Computed properties of In2AlGa3Se6 (P-1)

In2AlGa3Se6 was built from InGa2Te3 (C2/m; itself a constructed crystal) by replacing Te by Se, then replacing 25% of the Ga by Al in an ordered pattern, then rearranging the Al and Ga atoms into a pattern of space group P-1.

rev-vdW-DF2: plane-wave DFT (VASP), gave the structure
G0W0@PBEsol: many-body GW (VASP), at the rev-vdW-DF2 geometry

Computing times, on virtual CPUs of a shared Intel Xeon server
Method | k-points | One run
rev-vdW-DF2 (VASP) | 3×3×2 | not given
r2SCAN+D3(BJ) (GPAW) | 3×3×2 | 30 min on 8 CPUs
TASK (GPAW) | 3×3×2 | 27 min on 8 CPUs
M06-2X (VASP) | 2×2×1 | not given
HSE06+D3(BJ) (VASP) | 2×2×1 | not given
G0W0@PBEsol (VASP) | 2×2×2 | not given
One run is the wall time to compute the 24-atom cell from scratch, at fixed geometry with those k-points, plus any analysis of its bands, orbitals and charges, which differs between methods.

The G0W0@PBEsol gap is rough, as its basis and k-mesh aren't fully converged.

The crystal is triclinic, P-1 (No. 2), with a = 7.744 Å, b = 8.589 Å, c = 10.787 Å, α = 73.2°, β = 69.1°, γ = 77.0°. Its sites are Ga 2i (0.020, 0.001, 0.7128), 2i (0.518, 0.002, 0.7128), 2i (0.736, 0.383, 0.0864); Al 2i (0.238, 0.356, 0.0958); In 2i (0.148, 0.778, 0.5687), 2i (0.356, 0.221, 0.4315); Se 2i (0.047, 0.190, 0.0582), 2i (0.549, 0.189, 0.0584), 2i (0.272, 0.808, 0.2989), 2i (0.226, 0.193, 0.7013), 2i (0.108, 0.428, 0.3197), 2i (0.604, 0.432, 0.3259).

Property | rev-vdW-DF2 | G0W0@PBEsol
Band gap (eV) | 0.80 | 1.52
Formation energy (eV/atom) | −0.537 | n/a
Volume per atom (Å³) | 26.49 | n/a
Harmonic-mean electron mass (m_e) | 0.183 | n/a

In rev-vdW-DF2 the gap is nearly direct in this ordered cell; the valence edge is mainly Se p. M06-2X typically makes a semiconductor's gap 2.3 eV too wide. The hybrid M06-2X in the program VASP disagrees on the band gap, giving 3.76 eV. TASK in the program GPAW disagrees on the band gap, giving 1.92 eV.